Relaxed structures from a DFT study of the 180° domain wall on (11-20) in wurtzite Al0.167Ga0.833N

They can include metastable forms and reference structures, such as a clean host or a free molecule. Learned potentials proposed many of the starting structures, and made any amorphous part.

The alloy with the wall at one place (Al20Ga100N120), relaxed in r2SCAN+rVV10:
240
Lattice="10.2904 0 0.0002 0 10.9595 0.0004 0.0002 2.7398 23.8321" pbc="T T T"
N 2.898 2.992 0.81
Ga 4.882 3.033 0.846
N 8.015 3.036 0.794
Ga 10.005 3.032 0.846
N 0.341 4.825 0.84
Al 7.438 4.806 0.835
N 2.923 8.512 0.839
Ga 4.899 8.529 0.847
N 8.063 8.506 0.841
Ga 10.038 8.53 0.849
Ga 7.487 10.32 0.843
Ga 2.313 4.805 0.851
N 5.529 4.824 0.853
N 0.332 10.345 0.875
Ga 2.311 10.314 0.855
N 5.511 10.33 0.852
N 8.133 0.281 2.414
N 0.33 2.059 2.396
Ga 2.277 2.089 2.392
N 5.503 2.093 2.403
Ga 7.444 2.099 2.384
N 8.049 5.73 2.358
N 2.93 5.761 2.403
Ga 4.867 5.757 2.4
Ga 9.991 5.758 2.389
N 0.353 7.576 2.406
Ga 2.295 7.588 2.405
N 5.498 7.585 2.413
Ga 7.438 7.573 2.4
N 2.917 11.218 2.448
Ga 4.858 11.235 2.415
Al 10.024 11.234 2.407
N 0.394 10.345 3.946
N 2.915 3.014 3.978
Ga 4.861 3.008 3.99
N 8.064 3.017 3.982
Ga 10.008 3.009 3.981
N 0.338 4.844 3.98
Ga 2.287 4.845 3.99
N 5.494 4.837 3.989
Ga 7.436 4.849 3.986
N 2.912 8.539 3.993
Ga 4.866 8.508 4.003
N 8.058 8.47 4.02
Ga 10.011 8.513 3.986
Al 2.298 10.325 3.993
N 5.493 10.348 4.024
Ga 7.439 10.318 3.987
N 2.956 11.208 5.533
N 0.358 2.103 5.566
Ga 2.304 2.09 5.569
N 5.473 2.056 5.57
Ga 7.425 2.104 5.567
N 2.936 5.763 5.567
Ga 4.882 5.761 5.575
N 8.033 5.779 5.597
Ga 9.989 5.761 5.563
N 0.351 7.585 5.564
Ga 2.294 7.59 5.573
N 5.546 7.587 5.574
Al 7.444 7.578 5.568
Al 4.859 11.232 5.566
N 8.08 11.239 5.571
Ga 10.021 11.231 5.551
Ga 9.999 3.02 7.143
N 8.046 3.062 7.144
N 0.349 4.848 7.143
Al 7.442 4.854 7.143
N 8.058 8.474 7.112
N 0.355 10.322 7.142
Ga 2.305 10.316 7.145
N 5.476 10.343 7.111
Ga 7.43 10.315 7.146
N 2.929 3.022 7.156
Ga 4.875 3.018 7.152
N 5.546 4.844 7.156
Ga 2.292 4.854 7.154
N 2.915 8.47 7.19
Ga 4.866 8.497 7.153
Ga 10.012 8.491 7.157
N 0.343 2.103 8.723
Ga 2.29 2.103 8.739
N 5.495 2.101 8.741
Ga 7.438 2.102 8.726
N 8.057 5.744 8.692
N 2.913 5.794 8.737
Ga 4.864 5.766 8.728
Ga 10.009 5.767 8.726
N 0.406 7.585 8.738
Al 2.308 7.585 8.741
Ga 7.43 7.584 8.721
N 2.933 11.235 8.734
Ga 4.877 11.226 8.735
Ga 9.999 11.232 8.725
N 5.484 7.61 8.768
N 8.043 11.21 8.762
Ga 4.848 3.015 10.327
N 8.081 3.019 10.311
Ga 10.016 3.018 10.32
N 0.355 4.845 10.309
Ga 2.294 4.839 10.323
N 5.495 4.837 10.312
Ga 7.436 4.84 10.304
N 2.969 8.486 10.275
Al 4.865 8.504 10.312
N 8.068 8.539 10.294
Ga 10.011 8.499 10.315
N 0.37 10.314 10.299
Ga 2.306 10.315 10.324
N 5.529 10.272 10.318
Al 7.429 10.312 10.314
N 2.906 2.997 10.358
N 5.466 7.61 11.838
N 8.053 11.209 11.834
N 0.393 2.075 11.855
Al 2.301 2.06 11.875
N 5.491 2.081 11.874
Ga 7.462 2.062 11.859
N 2.912 5.775 11.886
Ga 4.888 5.793 11.867
N 8.063 5.773 11.862
Ga 10.04 5.799 11.866
N 0.338 7.61 11.905
Ga 2.323 7.585 11.864
Ga 7.45 7.573 11.85
Ga 4.882 11.239 11.873
Ga 10.035 11.244 11.86
N 2.894 11.251 11.911
Ga 0.432 3.03 13.546
N 2.415 2.994 13.511
N 7.542 3.012 13.549
N 10.116 4.832 13.544
Al 0.453 8.53 13.543
N 10.111 10.275 13.542
Ga 5.567 3.027 13.563
Ga 2.993 4.808 13.565
N 4.967 4.833 13.551
Ga 8.139 4.817 13.554
Ga 5.549 8.529 13.553
N 7.517 8.499 13.552
N 2.367 8.563 13.554
Al 3.01 10.312 13.55
N 4.919 10.331 13.603
Ga 8.135 10.297 13.556
Ga 3.027 2.094 15.098
N 4.97 2.053 15.115
Ga 8.158 2.088 15.114
N 10.101 2.088 15.106
N 2.399 5.74 15.148
Ga 0.455 5.767 15.099
Ga 5.585 5.757 15.115
N 7.524 5.759 15.117
Ga 3.006 7.585 15.096
N 4.945 7.581 15.113
Ga 8.177 7.58 15.104
N 10.125 7.603 15.057
Ga 0.455 11.226 15.091
N 2.396 11.221 15.075
Al 5.578 11.232 15.11
N 7.47 11.232 15.111
Ga 0.456 3.018 16.688
Ga 5.581 3.007 16.696
N 7.527 3.017 16.705
N 2.41 3.053 16.682
Al 3.015 4.842 16.694
N 4.911 4.834 16.694
Ga 8.165 4.847 16.707
N 10.104 4.846 16.683
Ga 0.433 8.497 16.682
N 2.381 8.501 16.69
Ga 5.601 8.509 16.689
N 7.551 8.466 16.725
Ga 3.035 10.325 16.68
Ga 8.142 10.319 16.702
N 10.088 10.328 16.68
N 4.997 10.365 16.692
N 2.399 5.735 18.24
Ga 3.024 2.105 18.268
N 10.099 2.103 18.267
Ga 0.447 5.762 18.268
Ga 5.592 5.754 18.265
N 7.543 5.799 18.287
Ga 3.017 7.577 18.267
N 4.96 7.587 18.268
Al 8.158 7.588 18.281
N 10.054 7.581 18.26
Ga 0.435 11.231 18.268
N 2.379 11.236 18.26
Al 5.594 11.232 18.265
N 7.492 11.212 18.31
N 4.977 13.014 18.278
Ga 8.152 13.049 18.29
Ga 0.427 8.504 19.838
Ga 5.612 8.508 19.841
N 7.568 8.519 19.826
Ga 3.027 10.323 19.843
N 4.977 10.344 19.811
Al 8.148 10.326 19.848
N 10.044 10.326 19.846
Ga 0.436 3.013 19.858
N 2.382 3.011 19.856
Ga 5.599 3.007 19.851
N 7.548 2.998 19.898
Ga 3.017 4.841 19.854
N 4.965 4.838 19.85
Ga 8.163 4.843 19.866
N 10.11 4.848 19.853
N 2.377 8.492 19.851
Ga 0.454 5.756 21.446
Ga 5.599 5.755 21.439
Ga 3.021 7.571 21.437
N 4.966 7.584 21.424
Ga 8.163 7.579 21.439
N 10.103 7.577 21.427
Ga 0.428 11.244 21.425
N 2.371 11.245 21.424
Ga 5.61 11.241 21.422
N 7.561 11.262 21.396
N 4.952 13.056 21.44
N 10.047 13.06 21.44
N 2.398 5.735 21.473
N 7.538 5.743 21.476
Ga 3.014 13.068 21.453
Al 8.156 13.062 21.451
Ga 0.405 3.044 22.993
Ga 5.581 3.049 22.987
N 7.566 3.049 22.965
N 2.388 3.069 23.004
Al 3.012 4.819 22.995
N 4.915 4.832 22.98
Al 8.149 4.822 22.995
N 10.05 4.835 22.982
Ga 0.422 8.52 22.985
N 2.397 8.499 22.996
Ga 5.577 8.517 22.992
N 7.557 8.483 23.028
Ga 2.994 10.302 22.983
N 4.975 10.32 22.985
Ga 8.138 10.299 22.978
N 10.113 10.322 22.994

The alloy with the wall at one place (Al20Ga100N120), relaxed in r2SCAN+rVV10:
240
Lattice="10.2904 0 -0.0003 0 10.9595 0.0005 -0.001 2.7401 23.8322" pbc="T T T"
N 2.894 2.994 0.793
Ga 4.874 3.022 0.835
N 8.049 3.011 0.842
N 0.339 4.834 0.839
Ga 2.312 4.806 0.849
N 5.478 4.83 0.833
Ga 7.456 4.818 0.846
N 2.904 8.545 0.822
Ga 4.88 8.537 0.836
Al 10.02 8.524 0.838
N 0.386 10.264 0.849
Al 2.298 10.305 0.833
Ga 7.457 10.304 0.848
Ga 10.027 3.034 0.85
N 8.112 8.518 0.86
N 5.484 10.344 0.873
N 8.079 0.278 2.412
N 0.358 2.088 2.403
Ga 2.298 2.087 2.382
N 5.47 2.053 2.396
Ga 7.417 2.095 2.407
N 2.902 5.741 2.433
Ga 4.847 5.757 2.393
N 8.074 5.757 2.409
Ga 10.013 5.765 2.397
N 0.332 7.603 2.359
Ga 2.278 7.582 2.374
N 5.498 7.58 2.387
Ga 7.438 7.582 2.402
N 2.955 11.215 2.351
Al 4.85 11.233 2.392
Ga 10.016 11.225 2.387
Ga 4.848 3.005 3.979
N 8.064 3.016 3.996
Ga 10.014 3.02 3.982
N 2.899 3.054 3.967
N 0.393 4.847 3.979
Al 2.289 4.841 3.98
N 5.491 4.833 3.975
Ga 7.43 4.849 3.998
N 2.924 8.488 3.968
Ga 4.869 8.507 3.977
N 8.043 8.478 4.022
Ga 9.997 8.499 3.971
N 0.359 10.323 3.982
Ga 2.308 10.325 3.967
Ga 7.414 10.318 3.993
N 5.455 10.369 3.968
N 2.906 5.733 5.527
N 5.541 7.582 5.548
N 2.978 11.236 5.55
Al 4.875 11.231 5.55
N 0.349 2.097 5.566
Ga 2.298 2.1 5.555
N 5.474 2.06 5.556
Ga 7.425 2.093 5.58
Ga 4.857 5.761 5.554
N 8.051 5.802 5.577
Ga 10.003 5.755 5.555
N 0.343 7.585 5.556
Ga 2.286 7.576 5.551
Al 7.437 7.59 5.574
N 8.049 11.212 5.597
Ga 9.997 11.232 5.558
N 2.925 3.012 7.146
Ga 4.869 3.007 7.141
Ga 9.995 3.013 7.146
N 0.339 4.842 7.142
Ga 2.288 4.841 7.142
N 5.485 4.843 7.138
N 2.929 8.489 7.135
Ga 4.876 8.508 7.123
N 8.024 8.523 7.118
Ga 9.983 8.502 7.134
N 0.351 10.323 7.142
Ga 2.296 10.325 7.128
N 5.527 10.347 7.091
Al 7.426 10.324 7.14
N 8.045 2.997 7.184
Ga 7.431 4.843 7.155
N 0.35 2.094 8.73
Ga 2.289 2.108 8.74
N 5.549 2.102 8.727
Al 7.439 2.103 8.74
Ga 4.851 5.756 8.732
Ga 9.994 5.756 8.731
N 0.338 7.581 8.717
Ga 2.282 7.572 8.723
N 5.492 7.58 8.711
Ga 7.431 7.577 8.73
N 2.937 11.246 8.716
Ga 4.878 11.246 8.704
Ga 9.983 11.239 8.72
N 8.03 11.26 8.681
N 2.908 5.736 8.76
N 8.055 5.742 8.766
Ga 4.889 3.046 10.275
N 8.037 3.045 10.255
Ga 10.023 3.047 10.282
N 2.907 3.073 10.29
N 0.388 4.832 10.268
Al 2.29 4.823 10.281
N 5.546 4.834 10.27
Al 7.448 4.818 10.286
N 2.906 8.5 10.282
Ga 4.88 8.522 10.269
N 8.038 8.482 10.319
Ga 10.018 8.515 10.285
N 0.325 10.321 10.284
Ga 2.307 10.303 10.272
N 5.486 10.321 10.272
Ga 7.459 10.298 10.266
N 2.402 5.735 11.928
N 7.582 5.773 11.917
Ga 2.971 2.099 11.976
N 4.943 2.103 11.971
Ga 8.129 2.096 11.962
N 10.111 2.133 11.996
Ga 0.421 5.767 11.97
Ga 5.589 5.779 11.962
Ga 2.992 7.546 11.969
Al 8.155 7.545 11.957
N 4.964 7.574 11.958
N 10.063 7.557 11.976
N 2.378 11.249 11.961
N 7.533 11.249 11.96
Ga 0.404 11.275 11.973
Ga 5.556 11.264 11.965
Al 0.443 3.016 13.526
Ga 5.572 3.016 13.537
N 7.507 3.022 13.53
Ga 3.006 4.827 13.513
N 4.947 4.842 13.516
Ga 8.17 4.842 13.504
N 10.117 4.792 13.523
Ga 0.437 8.496 13.517
N 2.375 8.5 13.523
Ga 5.601 8.499 13.513
N 7.543 8.47 13.48
Ga 3.01 10.329 13.525
N 4.953 10.322 13.532
Ga 8.153 10.312 13.521
N 10.093 10.32 13.529
N 2.339 2.998 13.573
Al 3.005 2.106 15.108
N 4.909 2.125 15.144
Ga 8.154 2.098 15.113
N 10.101 2.128 15.068
Ga 0.442 5.748 15.104
Ga 5.586 5.75 15.108
N 2.388 5.754 15.105
N 7.53 5.757 15.096
Ga 3.016 7.585 15.111
N 4.965 7.585 15.108
Ga 8.158 7.589 15.106
N 10.1 7.577 15.103
Ga 0.437 11.248 15.112
N 7.535 11.21 15.141
N 2.391 11.28 15.114
Ga 5.582 11.253 15.118
Ga 0.447 3.013 16.676
N 2.394 2.99 16.659
Al 5.568 3.011 16.681
N 7.466 3.017 16.687
Ga 3.02 4.833 16.69
N 4.972 4.801 16.688
Ga 8.147 4.84 16.688
N 10.094 4.837 16.689
Ga 0.419 8.502 16.69
N 2.365 8.504 16.687
Ga 5.606 8.5 16.689
N 7.563 8.519 16.718
Ga 3.008 10.331 16.692
N 4.949 10.32 16.694
Al 8.15 10.318 16.689
N 10.049 10.332 16.686
N 4.97 2.123 18.235
N 7.531 11.213 18.232
N 10.094 2.103 18.26
Ga 0.429 5.764 18.271
N 2.378 5.76 18.273
Ga 5.594 5.753 18.265
N 7.544 5.803 18.268
Ga 3.011 7.594 18.273
N 4.953 7.584 18.266
Al 8.152 7.594 18.265
N 10.048 7.588 18.274
Ga 0.438 11.232 18.271
N 2.393 11.212 18.311
Ga 5.581 11.238 18.279
Ga 3.017 13.055 18.269
Ga 8.145 13.057 18.264
Ga 5.593 3.007 19.847
N 4.958 4.837 19.847
Ga 8.157 4.843 19.847
Ga 0.441 8.501 19.846
Ga 5.583 8.511 19.848
N 7.533 8.481 19.814
Ga 8.144 10.326 19.847
Ga 0.429 3.013 19.854
N 2.376 3.011 19.855
N 7.545 2.995 19.883
Ga 3.011 4.842 19.859
N 10.101 4.847 19.858
N 2.395 8.538 19.856
Al 3.016 10.325 19.855
N 4.923 10.349 19.888
N 10.085 10.326 19.859
Ga 0.453 5.756 21.45
Ga 5.58 5.758 21.437
N 7.515 5.761 21.435
Ga 3.009 7.577 21.44
N 4.948 7.582 21.427
Ga 8.158 7.584 21.428
N 10.099 7.581 21.435
Ga 0.44 11.244 21.439
N 2.38 11.226 21.389
Al 5.582 11.24 21.428
N 7.481 11.281 21.422
N 4.958 13.013 21.424
Ga 3.017 13.056 21.446
Al 8.145 13.052 21.434
N 10.04 13.055 21.435
N 2.395 5.736 21.476
Ga 0.423 3.021 22.993
N 2.414 3.032 23.028
Ga 5.557 3.025 22.98
N 7.537 2.991 22.959
Al 3.003 4.802 22.992
N 4.911 4.815 22.97
Ga 8.131 4.802 22.983
N 10.103 4.822 23
Ga 0.413 8.537 22.992
N 2.39 8.512 23
Ga 5.556 8.537 22.982
N 7.533 8.518 22.989
Ga 2.991 10.315 22.975
Ga 8.133 10.326 22.982
N 10.117 10.349 23.026
N 4.976 10.354 22.958

The alloy with the wall at one place (Al20Ga100N120), relaxed in r2SCAN+rVV10:
240
Lattice="10.2904 0 0 0 10.9595 0 -0.0017 2.7411 23.8321" pbc="T T T"
N 2.895 2.992 0.791
Ga 4.876 3.021 0.832
N 8.051 3.01 0.84
Ga 10.028 3.033 0.849
N 0.34 4.833 0.838
Ga 2.314 4.804 0.847
N 5.479 4.829 0.83
Ga 7.458 4.817 0.843
N 2.905 8.544 0.82
Ga 4.882 8.536 0.833
Al 10.021 8.523 0.836
N 0.388 10.264 0.847
Al 2.3 10.304 0.831
Ga 7.459 10.303 0.846
N 8.114 8.517 0.858
N 5.486 10.343 0.87
N 2.957 11.214 2.348
N 8.08 0.277 2.41
N 0.36 2.088 2.402
Ga 2.299 2.086 2.38
N 5.471 2.052 2.392
Ga 7.418 2.094 2.404
N 2.904 5.74 2.43
Ga 4.848 5.756 2.39
N 8.076 5.756 2.405
Ga 10.015 5.764 2.396
N 0.334 7.602 2.357
Ga 2.28 7.581 2.372
N 5.499 7.578 2.385
Ga 7.439 7.581 2.398
Al 4.852 11.232 2.388
Ga 10.018 11.224 2.385
Ga 4.849 3.003 3.976
N 8.065 3.015 3.994
Ga 10.015 3.019 3.982
N 2.9 3.053 3.965
N 0.394 4.846 3.979
Al 2.29 4.841 3.978
N 5.493 4.831 3.973
Ga 7.432 4.848 3.995
N 2.926 8.488 3.966
Ga 4.871 8.506 3.976
N 8.044 8.477 4.019
Ga 9.998 8.498 3.969
N 0.36 10.322 3.981
Ga 2.31 10.325 3.965
Ga 7.416 10.318 3.992
N 5.457 10.367 3.965
N 2.906 5.732 5.524
Ga 4.856 5.762 5.548
Ga 2.287 7.574 5.546
N 5.542 7.581 5.548
N 2.98 11.235 5.548
Al 4.877 11.231 5.545
N 0.349 2.099 5.568
Ga 2.298 2.098 5.551
N 5.475 2.059 5.553
Ga 7.425 2.091 5.576
N 8.052 5.8 5.573
Ga 10.002 5.756 5.553
N 0.344 7.586 5.554
Al 7.438 7.589 5.567
N 8.05 11.21 5.597
Ga 9.997 11.234 5.555
N 2.929 3.018 7.139
Ga 4.866 3.008 7.14
N 0.342 4.837 7.141
Ga 2.284 4.839 7.143
N 5.488 4.837 7.133
N 2.936 8.493 7.13
Ga 4.878 8.509 7.127
N 8.03 8.527 7.109
Ga 9.983 8.505 7.137
N 0.359 10.32 7.138
Ga 2.298 10.322 7.131
N 5.535 10.338 7.083
Al 7.429 10.323 7.147
N 8.049 3 7.181
Ga 9.993 3.016 7.155
Ga 7.429 4.838 7.154
N 0.344 2.099 8.717
Ga 2.317 2.085 8.706
N 5.544 2.093 8.691
Al 7.447 2.08 8.709
N 2.89 5.74 8.733
N 8.031 5.742 8.738
Ga 4.872 5.779 8.693
Ga 10.012 5.775 8.7
N 0.324 7.578 8.694
Ga 2.303 7.554 8.689
N 5.484 7.579 8.695
Ga 7.46 7.559 8.691
N 2.935 11.246 8.69
Ga 4.91 11.256 8.671
N 8.018 11.258 8.669
Ga 10.013 11.264 8.689
N 7.571 3.045 10.338
Ga 5.579 3.044 10.383
Ga 0.423 3.052 10.404
N 2.401 3.072 10.382
Al 3.013 4.822 10.377
N 4.919 4.829 10.388
Al 8.151 4.817 10.377
N 10.052 4.832 10.393
Ga 0.396 8.519 10.392
N 2.371 8.501 10.38
Ga 5.569 8.514 10.39
N 7.549 8.478 10.407
Ga 2.994 10.298 10.38
N 4.97 10.316 10.371
Ga 8.117 10.3 10.374
N 10.089 10.327 10.379
Ga 3.005 2.116 11.942
N 4.947 2.105 11.942
Ga 8.171 2.116 11.925
N 2.385 5.732 11.897
Ga 0.44 5.753 11.934
Ga 5.606 5.753 11.93
N 7.556 5.769 11.893
Ga 3.012 7.565 11.93
N 4.948 7.571 11.944
Al 8.155 7.564 11.926
N 10.044 7.567 11.945
N 2.378 11.246 11.937
Ga 5.587 11.245 11.935
Ga 0.439 11.251 11.937
N 7.525 11.252 11.942
N 10.117 2.127 11.987
Al 0.449 3.013 13.534
Ga 5.578 3.013 13.538
N 7.518 3.014 13.52
Ga 3.004 4.828 13.512
N 4.952 4.843 13.514
Ga 8.172 4.842 13.506
N 10.125 4.796 13.52
Ga 0.434 8.492 13.516
N 2.38 8.493 13.516
Ga 5.597 8.495 13.522
N 7.545 8.466 13.477
Ga 3.012 10.328 13.529
N 4.96 10.326 13.527
Ga 8.158 10.315 13.524
N 10.103 10.324 13.522
N 2.351 2.99 13.565
Al 3.009 2.106 15.103
N 4.914 2.123 15.14
Ga 8.157 2.099 15.107
N 10.104 2.126 15.07
Ga 0.442 5.745 15.1
Ga 5.586 5.746 15.104
N 2.389 5.753 15.102
N 7.531 5.756 15.092
Ga 3.015 7.585 15.105
N 4.964 7.582 15.109
Ga 8.158 7.589 15.102
N 10.1 7.575 15.1
Ga 0.44 11.245 15.107
Ga 5.585 11.249 15.114
N 7.539 11.209 15.139
N 2.395 11.279 15.111
Ga 0.45 3.012 16.676
N 2.398 2.989 16.655
Al 5.571 3.01 16.679
N 7.469 3.015 16.684
Ga 3.023 4.831 16.687
N 4.974 4.799 16.687
Ga 8.15 4.838 16.685
N 10.096 4.836 16.688
Ga 0.421 8.501 16.687
N 2.366 8.502 16.684
Ga 5.608 8.499 16.689
N 7.565 8.517 16.716
Ga 3.01 10.329 16.69
N 4.952 10.319 16.692
Al 8.154 10.317 16.688
N 10.052 10.331 16.683
N 4.973 2.121 18.232
N 7.534 11.212 18.229
N 10.097 2.102 18.259
Ga 0.432 5.763 18.268
N 2.38 5.759 18.27
Ga 5.596 5.751 18.262
N 7.546 5.802 18.265
Ga 3.013 7.593 18.27
N 4.955 7.582 18.265
Al 8.154 7.592 18.263
N 10.05 7.586 18.271
Ga 0.441 11.23 18.269
N 2.396 11.211 18.308
Ga 5.583 11.237 18.277
Ga 3.02 13.054 18.266
Ga 8.147 13.056 18.26
Ga 5.595 3.006 19.845
N 4.96 4.836 19.845
Ga 8.159 4.842 19.845
Ga 0.443 8.499 19.843
Ga 5.585 8.51 19.846
N 7.535 8.48 19.812
Ga 8.147 10.325 19.844
Ga 0.431 3.012 19.852
N 2.379 3.01 19.852
N 7.547 2.994 19.88
Ga 3.014 4.84 19.856
N 10.104 4.846 19.857
N 2.397 8.536 19.853
Al 3.018 10.323 19.853
N 4.925 10.348 19.886
N 10.087 10.325 19.857
Ga 0.454 5.755 21.448
Ga 5.582 5.756 21.434
N 7.517 5.76 21.432
Ga 3.011 7.576 21.438
N 4.949 7.581 21.425
Ga 8.16 7.583 21.425
N 10.101 7.58 21.433
Ga 0.442 11.243 21.437
N 2.382 11.225 21.386
Al 5.584 11.239 21.426
N 7.483 11.28 21.419
N 4.96 13.011 21.421
Ga 3.019 13.055 21.444
Al 8.147 13.051 21.431
N 10.042 13.054 21.433
N 2.397 5.735 21.473
Ga 0.425 3.02 22.991
N 2.416 3.031 23.025
Ga 5.559 3.024 22.977
N 7.539 2.99 22.956
Al 3.005 4.801 22.989
N 4.912 4.814 22.967
Ga 8.133 4.8 22.98
N 10.105 4.821 22.998
Ga 0.415 8.536 22.989
N 2.392 8.511 22.998
Ga 5.558 8.536 22.979
N 7.535 8.517 22.986
Ga 2.993 10.313 22.972
Ga 8.135 10.325 22.979
N 10.119 10.348 23.024
N 4.978 10.353 22.956

The alloy with the wall at one place (Al20Ga100N120), relaxed in r2SCAN+rVV10:
240
Lattice="10.2904 0 0 0 10.9595 0 -0.0017 2.7411 23.8321" pbc="T T T"
N 2.901 2.994 0.797
Ga 4.881 3.022 0.839
N 8.056 3.011 0.846
N 0.346 4.834 0.844
N 5.485 4.83 0.836
Ga 7.463 4.819 0.849
N 2.911 8.545 0.826
Ga 4.887 8.537 0.839
Al 10.026 8.524 0.843
Al 2.305 10.305 0.838
Ga 10.034 3.034 0.855
Ga 2.319 4.806 0.853
N 8.119 8.518 0.864
N 0.393 10.265 0.853
N 5.491 10.344 0.877
Ga 7.465 10.305 0.852
N 8.086 0.278 2.416
N 0.366 2.088 2.407
Ga 2.305 2.087 2.386
N 5.477 2.053 2.399
Ga 7.424 2.095 2.41
N 2.91 5.742 2.437
Ga 4.854 5.757 2.397
N 8.082 5.757 2.412
Ga 10.021 5.766 2.402
N 0.34 7.603 2.363
Ga 2.286 7.582 2.378
N 5.505 7.58 2.39
Ga 7.445 7.583 2.406
N 2.963 11.215 2.355
Al 4.857 11.233 2.395
Ga 10.023 11.225 2.391
Ga 4.856 3.005 3.982
N 8.072 3.016 3.999
Ga 10.021 3.021 3.987
N 2.906 3.054 3.971
N 0.401 4.847 3.984
Al 2.297 4.842 3.984
N 5.499 4.832 3.978
Ga 7.438 4.849 4.001
N 2.932 8.488 3.972
Ga 4.877 8.507 3.981
N 8.051 8.478 4.026
Ga 10.005 8.499 3.975
N 0.366 10.323 3.986
Ga 2.315 10.325 3.971
Ga 7.422 10.318 3.997
N 5.463 10.369 3.971
N 2.914 5.734 5.529
N 0.357 2.098 5.571
Ga 2.305 2.1 5.558
N 5.481 2.059 5.559
Ga 7.432 2.093 5.58
Ga 4.865 5.761 5.557
N 8.06 5.802 5.58
Ga 10.011 5.756 5.56
N 0.352 7.586 5.56
Ga 2.295 7.576 5.554
N 5.55 7.582 5.552
Al 7.445 7.591 5.577
N 2.985 11.236 5.554
Al 4.883 11.231 5.553
N 8.056 11.211 5.601
Ga 10.004 11.232 5.563
N 2.933 3.013 7.15
Ga 4.878 3.004 7.146
N 0.348 4.842 7.147
Ga 2.297 4.843 7.146
N 5.495 4.841 7.14
N 2.938 8.49 7.139
Ga 4.886 8.506 7.129
N 8.033 8.523 7.122
Ga 9.994 8.501 7.141
N 0.359 10.324 7.146
Ga 2.305 10.326 7.135
N 5.535 10.345 7.094
Al 7.435 10.325 7.147
N 8.053 2.998 7.184
Ga 10.004 3.013 7.153
Ga 7.442 4.845 7.16
N 0.35 2.103 8.741
Ga 2.294 2.108 8.737
N 5.551 2.106 8.731
Al 7.446 2.104 8.731
Ga 4.866 5.752 8.729
Ga 10.011 5.755 8.735
N 0.343 7.59 8.726
Ga 2.293 7.576 8.723
N 5.497 7.584 8.716
Ga 7.443 7.581 8.729
N 2.939 11.24 8.724
Ga 4.886 11.241 8.702
Ga 9.991 11.239 8.721
N 8.033 11.256 8.689
N 2.914 5.732 8.762
N 8.063 5.738 8.769
Ga 4.871 3.028 10.305
N 8.05 3.046 10.267
Ga 10.002 3.031 10.323
N 2.923 3.067 10.315
N 0.411 4.839 10.306
Al 2.297 4.841 10.311
N 5.563 4.836 10.3
Al 7.449 4.84 10.316
N 2.934 8.501 10.307
Ga 4.871 8.496 10.309
N 8.057 8.48 10.346
Ga 9.998 8.501 10.322
N 0.349 10.326 10.306
Ga 2.292 10.322 10.309
N 5.503 10.318 10.295
Ga 7.441 10.318 10.305
Ga 7.456 2.092 11.847
N 2.917 5.734 11.832
Ga 4.9 5.769 11.85
N 8.047 5.773 11.834
N 0.327 2.133 11.91
Ga 2.312 2.102 11.875
N 5.482 2.101 11.871
Ga 10.037 5.771 11.859
Ga 2.322 7.547 11.861
Al 7.45 7.544 11.864
N 0.351 7.573 11.873
N 5.541 7.563 11.852
N 8.065 11.25 11.865
N 2.911 11.254 11.871
Ga 4.886 11.259 11.854
Ga 10.038 11.278 11.868
Ga 2.982 4.812 13.549
N 4.952 4.834 13.546
Ga 8.142 4.819 13.538
N 10.123 4.793 13.537
N 2.399 8.504 13.55
Ga 5.58 8.514 13.545
N 7.561 8.474 13.506
Al 0.443 3.038 13.557
N 2.357 3.005 13.606
Ga 5.552 3.031 13.571
N 7.523 3.018 13.55
Ga 0.424 8.523 13.558
Ga 2.992 10.311 13.568
N 4.972 10.319 13.551
Ga 8.136 10.294 13.557
N 10.113 10.324 13.553
Al 3.014 2.105 15.113
Ga 8.163 2.097 15.11
N 10.103 2.128 15.073
Ga 5.59 5.749 15.107
Ga 0.44 5.751 15.095
N 2.381 5.761 15.113
N 7.528 5.762 15.104
Ga 3.022 7.583 15.111
N 4.965 7.578 15.113
Ga 8.162 7.587 15.107
N 10.098 7.574 15.11
N 7.537 11.215 15.15
Ga 0.444 11.256 15.112
N 2.393 11.287 15.125
Ga 5.59 11.253 15.116
N 4.911 2.117 15.152
Ga 0.453 3.016 16.681
N 2.4 2.99 16.665
Al 5.574 3.012 16.688
N 7.472 3.016 16.689
Ga 3.024 4.832 16.695
N 4.975 4.801 16.692
Ga 8.152 4.838 16.693
N 10.098 4.84 16.689
Ga 0.425 8.504 16.697
N 2.37 8.503 16.692
Ga 5.612 8.501 16.694
N 7.568 8.518 16.723
Ga 3.014 10.329 16.701
N 4.956 10.32 16.697
Al 8.157 10.318 16.697
N 10.056 10.335 16.69
N 4.976 2.122 18.239
N 7.537 11.213 18.236
N 10.1 2.104 18.264
Ga 0.434 5.765 18.272
N 2.383 5.761 18.277
Ga 5.598 5.752 18.267
N 7.549 5.803 18.272
Ga 3.015 7.594 18.276
N 4.958 7.583 18.269
Al 8.157 7.594 18.269
N 10.053 7.588 18.277
Ga 0.444 11.232 18.275
N 2.399 11.213 18.317
Ga 5.587 11.237 18.282
Ga 3.023 13.056 18.274
Ga 8.15 13.058 18.266
N 7.539 8.481 19.818
Ga 0.435 3.014 19.858
N 2.382 3.012 19.86
Ga 5.599 3.007 19.851
N 7.551 2.995 19.886
Ga 3.017 4.842 19.863
N 4.963 4.837 19.851
Ga 8.163 4.843 19.851
N 10.107 4.848 19.862
Ga 0.447 8.501 19.85
N 2.401 8.538 19.86
Ga 5.589 8.511 19.851
Al 3.022 10.325 19.86
N 4.929 10.349 19.892
Ga 8.15 10.326 19.851
N 10.091 10.327 19.864
Ga 5.586 5.758 21.44
N 7.522 5.761 21.438
Ga 3.015 7.577 21.444
N 4.954 7.582 21.431
Ga 8.164 7.584 21.432
N 10.105 7.581 21.439
Ga 0.446 11.245 21.443
N 2.386 11.226 21.393
Al 5.589 11.24 21.432
N 7.487 11.281 21.426
N 4.964 13.013 21.428
Al 8.152 13.052 21.438
N 10.047 13.056 21.439
N 2.401 5.736 21.479
Ga 0.459 5.757 21.453
Ga 3.023 13.056 21.451
Ga 0.43 3.021 22.997
N 2.421 3.032 23.032
Ga 5.564 3.025 22.983
N 7.543 2.991 22.963
Al 3.01 4.802 22.995
N 4.917 4.815 22.973
Ga 8.137 4.802 22.986
N 10.109 4.822 23.004
Ga 0.42 8.537 22.996
N 2.397 8.512 23.004
Ga 5.563 8.537 22.985
N 7.54 8.519 22.992
Ga 2.998 10.315 22.979
Ga 8.14 10.326 22.986
N 10.124 10.349 23.03
N 4.983 10.354 22.962
